Relaxed surfaces of La4BaSi3O13 (P21/m)

Miller indices refer to the conventional cell with roughly a = 9.8 Å, b = 7.3 Å, c = 9.9 Å, beta = 120.3°. A slab's termination, or an adsorbate's site, needn't be the most stable one. Unless it was free, the lattice is the bulk crystal's, which may come from another functional.

A (010) slab (4 Ba, 16 La, 52 O and 12 Si atoms), relaxed in r2SCAN with the first 34 atoms held:
84
Lattice="9.8172 0 0 4.8625 8.5556 0 0 0 30.3849" pbc="T T F"
Si 3.865 0.266 13.369
O 5.238 1.171 13.369
Ba 10.757 1.977 13.369
Si 7.668 3.177 13.369
O 3.205 3.345 13.369
O 6.199 3.892 13.369
O 8.812 4.336 13.369
Si 3.248 4.978 13.369
O 11.604 5.706 13.369
La 6.072 6.416 13.369
O 9.064 7.226 13.369
O 4.682 8.162 13.369
La 12.272 8.452 13.369
O 3.062 0.699 14.722
O 7.749 2.195 14.675
O 4.135 5.351 14.684
La 4.824 2.85 15.192
La 9.855 5.705 15.193
O 10.545 3.205 15.7
O 6.93 6.361 15.71
O 11.618 7.857 15.663
La 2.407 0.104 17.016
O 9.997 0.394 17.016
O 5.616 1.329 17.016
La 8.608 2.14 17.016
O 3.076 2.85 17.016
Si 11.431 3.578 17.016
O 5.868 4.22 17.016
O 8.481 4.663 17.016
O 11.475 5.21 17.016
Si 7.012 5.379 17.016
Ba 3.922 6.578 17.016
O 9.442 7.384 17.016
Si 10.815 8.29 17.016
La 9.75 5.824 8.164
O 10.295 3.342 8.362
O 7.248 6.44 8.445
O 11.404 7.575 8.397
O 9.871 0.38 9.703
O 2.86 2.644 9.692
Si 11.297 3.493 9.657
O 11.454 5.131 9.723
Ba 3.885 6.51 9.697
O 5.982 1.307 9.836
La 8.497 2.157 9.819
O 5.82 4.406 9.761
Si 7.008 5.489 9.762
Si 10.87 8.25 9.792
La 2.297 0.136 9.859
O 8.454 4.72 9.907
O 9.397 7.499 9.913
O 10.428 3.141 11.003
O 6.811 6.529 11.02
O 11.694 7.689 11.098
La 4.782 2.891 11.338
La 9.917 5.694 11.633
O 3.016 0.684 12.038
O 4.103 5.365 12.036
O 7.805 2.173 12.088
O 10.577 3.191 18.349
O 6.875 6.382 18.297
O 11.663 7.871 18.347
La 4.763 2.862 18.751
La 9.898 5.665 19.047
O 2.985 0.866 19.287
O 7.869 2.026 19.365
O 4.252 5.414 19.382
O 5.283 1.057 20.472
O 6.225 3.835 20.477
O 8.697 7.249 20.549
La 12.382 8.419 20.526
Si 3.81 0.305 20.593
Si 7.672 3.067 20.623
O 8.859 4.149 20.624
La 6.183 6.398 20.566
Ba 10.795 2.046 20.688
O 3.226 3.425 20.662
Si 3.382 5.063 20.728
O 11.82 5.911 20.693
O 4.809 8.176 20.682
O 7.432 2.116 21.94
O 3.276 0.981 21.988
O 4.385 5.213 22.023
La 4.93 2.732 22.221

A (010) slab (4 Ba, 16 La, 52 O and 12 Si atoms), relaxed in r2SCAN with the first 34 atoms held:
84
Lattice="9.8172 0 0 4.8625 8.5556 0 0 0 29.915" pbc="T T F"
Si 3.865 0.266 13.37
O 5.238 1.171 13.37
Ba 10.757 1.977 13.37
Si 7.668 3.177 13.37
O 3.205 3.345 13.37
O 6.199 3.892 13.37
O 8.812 4.336 13.37
Si 3.248 4.978 13.37
O 11.604 5.706 13.37
La 6.072 6.416 13.37
O 9.064 7.226 13.37
O 4.682 8.162 13.37
La 12.272 8.452 13.37
O 3.062 0.699 14.722
O 7.749 2.195 14.676
O 4.135 5.351 14.685
La 4.824 2.85 15.193
La 9.855 5.705 15.193
O 10.545 3.205 15.701
O 6.93 6.361 15.71
O 11.618 7.857 15.664
La 2.407 0.104 17.016
O 9.997 0.394 17.016
O 5.616 1.329 17.016
La 8.608 2.14 17.016
O 3.076 2.85 17.016
Si 11.431 3.578 17.016
O 5.868 4.22 17.016
O 8.481 4.663 17.016
O 11.475 5.21 17.016
Si 7.012 5.379 17.016
Ba 3.922 6.578 17.016
O 9.442 7.384 17.016
Si 10.815 8.29 17.016
La 5.097 2.875 7.916
La 9.775 5.695 8.077
O 11.183 7.613 8.149
O 10.476 3.374 8.347
O 7.404 6.39 8.379
O 5.229 1.223 9.451
O 3.141 2.913 9.529
O 5.774 4.411 9.452
O 0.32 0.325 9.605
Si 11.474 3.597 9.617
Si 10.775 8.274 9.573
Si 7.059 5.432 9.655
Ba 3.928 6.615 9.721
La 2.51 0.077 9.82
La 8.733 2.038 9.838
O 11.486 5.234 9.767
O 8.429 4.583 9.913
O 9.522 7.31 10.046
O 11.969 8.32 10.665
O 10.669 3.08 10.944
O 6.755 6.434 10.906
La 4.766 2.867 11.606
La 9.866 5.575 11.676
O 3.092 0.732 11.985
O 7.766 2.237 12.025
O 4.094 5.312 11.997
O 6.821 6.426 18.246
O 10.553 3.123 18.303
O 11.725 7.914 18.297
La 9.966 5.62 18.981
O 3.087 0.957 19.131
O 7.394 2.215 19.15
La 4.812 2.86 19.114
O 4.308 5.355 19.295
O 8.809 7.145 20.193
O 8.873 4.187 20.414
Si 3.611 0.15 20.476
Si 7.705 3.083 20.543
O 11.767 6.081 20.498
Si 3.324 5.242 20.589
La 11.992 8.549 20.619
La 6.446 6.289 20.654
O 4.999 0.937 20.823
O 3.137 3.675 20.846
O 6.318 3.895 20.798
Ba 10.871 2.216 20.972
O 4.362 7.406 21.246
O 2.333 0.049 21.463
O 8.174 1.887 21.541
O 4.229 6.035 21.816

A (110) slab (4 Ba, 16 La, 52 O and 12 Si atoms), relaxed in r2SCAN:
84
Lattice="9.8867 0 0 4.9199 11.1962 0 0 0 27.7787" pbc="T T F"
O 4.104 9.195 8.025
Ba 0.846 0.054 8.495
O 5.102 4.547 9.043
La 5.217 6.98 9.211
O 11.462 9.712 9.221
O 6.582 2.083 9.308
Si 13.064 9.567 9.295
O 10.383 2.588 9.569
Si 5.878 3.417 9.942
O 6.273 9.159 9.902
La 2.524 3.485 10.001
O 7.44 6.906 9.996
O 2.701 0.886 10.106
O 13.689 10.877 10.106
O 9.029 9.108 10.244
La 5.184 0.126 10.307
O 13.303 8.265 10.309
Si 7.603 8.446 10.541
O 4.651 2.741 10.826
La 8.576 2.074 10.888
O 7.002 4.003 10.98
La 10.972 7.756 11.143
O 2.637 5.577 11.191
O 5.127 6.627 11.569
Si 2.346 0.967 11.716
O 6.617 1.012 12.142
O 7.279 8.402 12.149
La 4.887 9.198 12.09
O 0.981 0.25 12.213
O 2.267 2.556 12.157
Si 3.758 6.095 12.289
O 9.627 6.345 12.264
O 3.706 0.402 12.409
La 7.416 5.914 12.407
O 10.916 9.702 12.468
O 12.979 7.391 13.046
La 4.788 2.447 13.193
O 8.967 2.84 13.24
Si 11.644 10.967 13.209
O 4.142 4.887 13.307
O 13.172 10.535 13.554
Ba 11.112 4.663 13.688
Ba 8.662 9.587 14.091
O 6.601 3.716 14.225
O 5.887 0.214 14.539
O 5.744 9.364 14.472
La 10.066 0.607 14.585
Si 8.13 3.284 14.57
O 6.795 6.86 14.732
O 8.858 4.548 15.311
O 1.261 2.652 15.369
La 12.357 8.336 15.372
O 10.147 7.906 15.515
Si 6.129 8.155 15.49
O 2.7 0.498 15.622
O 8.237 2.042 15.637
O 3.986 2.804 15.566
O 2.608 5.848 15.63
La 5 5.052 15.688
Si 2.621 2.087 16.062
O 4.759 7.624 16.209
La 8.801 6.495 16.636
O 7.249 8.673 16.588
O 12.772 10.248 16.799
La 6.278 0.98 16.89
O 0.316 0.313 16.953
Si 12.171 5.805 17.237
La 9.669 2.928 17.472
O 10.744 5.142 17.534
O 6.47 5.985 17.469
O 2.265 2.168 17.673
O 6.084 3.373 17.673
O 12.334 7.344 17.782
La 7.363 10.765 17.778
Si 13.896 10.833 17.837
O 3.614 5.092 17.877
O 4.471 0.466 18.21
O 8.272 0.971 18.471
Si 6.709 4.684 18.483
O 8.311 4.538 18.558
La 4.67 7.271 18.568
O 4.785 9.703 18.735
Ba 4.12 3 19.283
O 5.782 5.055 19.754

A (011) slab (4 Ba, 16 La, 52 O and 12 Si atoms), relaxed in r2SCAN:
84
Lattice="9.8408 0 0 -4.8508 11.2263 0 0 0 27.902" pbc="T T F"
O 8.952 1.017 7.989
La 0.795 2.385 8.789
O 5.274 6.732 8.934
Si 8.146 0.841 9.366
O 6.557 0.977 9.436
O 6.617 4.257 9.397
O 0.209 4.451 9.398
La 5.357 8.988 9.509
Ba 2.363 5.907 9.736
O 1.365 0.252 9.94
Si 5.818 5.571 9.932
O 4.139 0.182 10.142
O 3.607 10.624 10.096
O -2.269 9.235 10.15
O 2.487 3.045 10.337
O 8.877 1.951 10.396
La 5.009 2.412 10.395
O 4.49 4.897 10.639
Si -2.128 10.807 10.587
O 3.079 8.082 10.886
La -1.389 4.323 11.028
La 1.3 10.08 11.134
O 6.705 6.144 11.187
O 5.309 9.059 11.842
Si 2.239 3.393 11.928
La 0.008 0.34 12.137
O 6.486 3.286 12.225
O 2.124 5.006 12.199
O -2.308 10.972 12.218
Si 3.821 8.531 12.268
O 0.435 8.355 12.355
O 5.757 0.781 12.571
O 0.967 2.614 12.57
O 3.648 2.899 12.611
Ba -2.172 8.182 12.645
O 3.097 9.868 12.863
La 4.846 5.011 13.01
Si 6.582 2.026 13.262
O -0.929 5.372 13.258
O 3.897 7.305 13.339
O 8.14 1.639 13.516
La 1.292 6.774 13.759
La 3.559 0.949 14.143
O 6.552 6.085 14.386
O 0.954 0.418 14.563
O 5.78 2.351 14.644
Si -1.731 5.697 14.64
La 0.004 2.712 14.892
O -3.097 9.082 15.039
O 1.202 4.824 15.291
O 3.884 5.109 15.332
O -0.906 6.942 15.331
Ba 2.172 10.768 15.257
O -0.435 10.595 15.547
Si -3.821 10.418 15.634
O 2.726 2.717 15.703
O -1.636 4.437 15.677
O 2.308 7.978 15.684
La 4.843 7.384 15.765
Si 2.612 4.33 15.974
O 4.532 9.891 16.06
O 7.987 1.579 16.715
La -1.3 8.87 16.768
La 6.24 3.4 16.874
O -3.079 10.867 17.016
O 0.361 2.826 17.263
Si 2.128 8.143 17.315
La -0.158 5.311 17.507
O 5.815 5.772 17.506
O 2.364 4.678 17.565
O 0.712 7.541 17.76
O 6.234 8.325 17.806
O 2.269 9.715 17.752
Si 8.874 2.152 17.97
O 3.486 7.471 17.962
Ba 2.488 1.816 18.166
La 4.484 9.962 18.393
O 4.642 3.272 18.504
O 8.074 3.466 18.505
O -1.706 6.746 18.466
Si 6.545 6.882 18.536
O -0.423 0.991 18.968
La 4.056 5.338 19.113
O 5.739 6.707 19.913

A (20-1) slab (6 Ba, 24 La, 78 O and 18 Si atoms), relaxed in r2SCAN with the first 50 atoms held:
126
Lattice="7.2927 0 0 0 17.0706 0 0 0 30.6327" pbc="T T F"
O 1.823 9.592 12.437
O 1.823 17.032 12.425
La 0 11.241 12.82
La 3.646 11.241 12.82
La 0 5.669 12.892
La 3.647 5.669 12.892
O 5.47 7.318 13.276
O 5.47 16.949 13.287
O 0.517 14.101 13.719
O 3.129 14.101 13.719
O 1.823 4.222 13.812
O 1.823 7.181 13.769
Si 1.823 8.811 13.871
O 5.47 4.469 14.138
La 5.47 14.871 14.102
La 5.47 1.951 14.153
O 1.823 11.909 14.411
O 5.47 11.458 14.528
Si 1.823 13.538 14.528
O 0.508 9.391 14.639
O 3.138 9.391 14.639
O 0.471 2.219 14.995
O 3.176 2.219 14.995
Si 1.823 3.131 15.023
Ba 1.823 16.813 15.038
Si 5.47 5.204 15.609
O 4.117 6.116 15.637
O 6.822 6.116 15.637
Ba 5.47 8.592 15.594
O 4.154 16.014 15.994
O 6.785 16.014 15.994
Si 5.47 11.867 16.104
O 1.823 13.947 16.104
O 5.47 13.497 16.222
O 1.823 3.865 16.495
La 1.823 6.384 16.48
La 1.823 10.534 16.531
O 5.47 4.113 16.821
Si 5.47 16.594 16.761
O 5.47 1.153 16.864
O 4.164 11.304 16.914
O 6.775 11.304 16.914
O 1.823 8.456 17.345
O 1.823 1.016 17.357
La 0 2.666 17.741
La 3.646 2.666 17.741
La 0 14.164 17.812
La 3.647 14.164 17.812
O 5.47 8.374 18.208
O 5.47 15.814 18.196
O 0.069 16.564 7.782
O 2.444 0.995 7.956
La 3.415 2.951 8.147
La 0.288 14.314 8.237
O 5.532 8.614 8.53
Si 1.317 0.051 8.682
O 3.265 5.374 8.816
O 0.594 5.875 8.916
O 1.729 12.698 8.862
O 5.604 13.071 9.077
La 5.582 6.514 9.215
O 1.993 15.703 9.189
La 5.463 10.591 9.479
O 1.761 3.458 9.578
Si 1.83 5.104 9.616
O 5.035 2.693 9.705
O 0.724 0.83 9.974
Ba 1.809 8.321 10.104
O 3.161 10.728 10.078
Si 1.813 11.661 10.079
O 0.476 10.705 10.152
Ba 5.659 0.043 10.635
Si 5.559 13.739 10.581
O 6.95 14.641 10.58
O 4.386 14.768 10.99
O 4.167 7.53 11.065
O 6.807 7.544 11.126
Si 5.275 3.315 11.198
O 5.502 4.933 11.23
O 1.87 5.541 11.203
La 2.009 14.965 11.501
O 1.856 12.414 11.551
La 1.632 2.062 11.701
O 5.543 12.501 11.665
Si 5.465 8.105 11.861
O 6.563 2.631 11.961
O 5.452 9.727 11.962
O 3.975 2.946 12.113
O 3.318 5.389 18.52
O 0.73 5.703 18.672
O 1.841 15.678 18.671
Si 1.828 0.23 18.771
La 5.66 6.273 18.931
O 1.749 12.905 18.967
La 5.284 10.44 19.132
O 5.437 12.992 19.081
O 5.423 2.794 19.43
O 1.791 3.402 19.403
Si 2.018 5.02 19.435
O 0.486 0.791 19.507
O 3.126 0.805 19.567
O 2.907 10.638 19.642
Ba 1.634 8.292 19.998
O 0.343 10.764 20.052
Si 1.734 11.666 20.052
Ba 5.484 0.014 20.529
O 6.817 14.7 20.481
Si 5.48 13.744 20.554
O 4.131 14.678 20.555
O 6.568 7.505 20.659
O 2.258 5.642 20.927
Si 5.463 3.231 21.017
O 5.532 4.876 21.054
La 1.829 14.814 21.154
La 1.71 1.821 21.417
O 5.3 9.702 21.444
O 1.688 12.334 21.555
O 6.699 2.46 21.717
O 4.028 2.961 21.817
O 5.564 12.707 21.771
Si 5.976 8.284 21.951
O 1.761 16.792 22.102
La 7.005 11.091 22.395
La 3.878 5.383 22.486
O 4.849 7.339 22.677
O 7.224 8.841 22.85
